Relaxed structures from a DFT study of a vacancy of Si in NiSi (Pnma)

They can include metastable forms and reference structures, such as a clean host or a free molecule. Learned potentials proposed many of the starting structures, and made any amorphous part.

A periodic cell (Ni48Si47), relaxed in PBEsol:
95
Lattice="0 0 -11.022 0 -10.0772 -5.511 -10.1986 0 -5.511" pbc="T T T"
Ni -10.149 -9.244 -21.01
Si -9.28 -9.25 -18.812
Si -9.292 -5.873 -18.813
Ni -7.699 -7.566 -18.25
Ni -5.146 -7.58 -17.566
Si -6.727 -9.247 -17.01
Si -6.738 -5.883 -17.009
Si -3.451 -7.562 -16.059
Si -8.552 -4.186 -16.055
Si -8.552 -0.853 -16.055
Si -8.557 -7.55 -16.042
Ni -10.152 -9.247 -15.502
Ni -5.044 -9.212 -15.482
Ni -10.149 -5.873 -15.499
Ni -5.05 -5.898 -15.508
Ni -10.179 -2.52 -15.526
Ni -7.599 -9.237 -14.81
Ni -2.504 -9.245 -14.81
Ni -2.507 -5.874 -14.816
Ni -7.582 -5.848 -14.807
Ni -7.577 -2.52 -14.812
Si -0.907 -7.558 -14.26
Si -6.015 -7.545 -14.242
Si -5.922 -4.143 -14.224
Si -5.921 -0.897 -14.223
Si -9.292 -9.244 -13.302
Si -4.183 -9.223 -13.294
Si -9.281 -5.867 -13.301
Si -4.198 -5.831 -13.294
Si -9.285 -2.52 -13.32
Ni -7.686 -4.194 -12.756
Ni -7.686 -0.846 -12.756
Ni -7.7 -7.55 -12.739
Ni -2.594 -7.541 -12.747
Ni -2.599 -4.24 -12.745
Ni -2.599 -0.799 -12.744
Ni -0.044 -7.562 -12.055
Ni -5.146 -7.537 -12.055
Ni -0.034 -4.193 -12.053
Ni -5.19 -4.206 -12.035
Ni -5.189 -0.833 -12.035
Si -1.688 -2.52 -11.572
Si -6.738 -9.233 -11.498
Si -1.645 -9.241 -11.501
Si -6.727 -5.869 -11.499
Si -1.628 -5.867 -11.501
Si -6.715 -2.52 -11.517
Si -8.551 -4.194 -10.553
Si -3.469 -4.192 -10.587
Si -8.551 -0.846 -10.553
Si -3.469 -0.847 -10.586
Si -8.557 -7.567 -10.531
Si -3.452 -7.555 -10.548
Ni -5.05 -9.219 -9.997
Ni -10.152 -5.87 -9.991
Ni -5.044 -5.905 -9.971
Ni -10.134 -2.52 -9.993
Ni -5.043 -2.52 -9.997
Ni -7.581 -9.268 -9.296
Ni -2.507 -9.243 -9.305
Ni -7.599 -5.88 -9.299
Ni -2.504 -5.871 -9.299
Ni -7.587 -2.52 -9.303
Ni -2.511 -2.52 -9.309
Si -6.001 -4.207 -8.756
Si -6.001 -0.832 -8.756
Si -6.015 -7.572 -8.732
Si -0.907 -7.558 -8.749
Si -0.921 -4.188 -8.744
Si -0.921 -0.851 -8.744
Si -4.198 -9.285 -7.783
Si -4.183 -5.893 -7.783
Si -9.273 -2.52 -7.792
Si -4.191 -2.52 -7.788
Ni -2.594 -7.576 -7.235
Ni -7.686 -4.205 -7.24
Ni -2.604 -4.194 -7.221
Ni -7.686 -0.835 -7.241
Ni -2.604 -0.846 -7.222
Ni -5.143 -4.219 -6.558
Ni -5.143 -0.821 -6.559
Ni -0.044 -7.555 -6.544
Ni -0.05 -4.19 -6.544
Ni -0.051 -0.849 -6.544
Si -1.628 -9.25 -5.99
Si -1.644 -5.876 -5.99
Si -6.73 -2.52 -6.004
Si -1.653 -2.52 -5.95
Si -3.494 -4.173 -4.991
Si -3.495 -0.867 -4.991
Ni -5.073 -2.52 -4.526
Ni -2.524 -2.52 -3.78
Si -0.927 -4.177 -3.229
Si -0.927 -0.863 -3.229
Ni -0.034 -0.847 -1.031
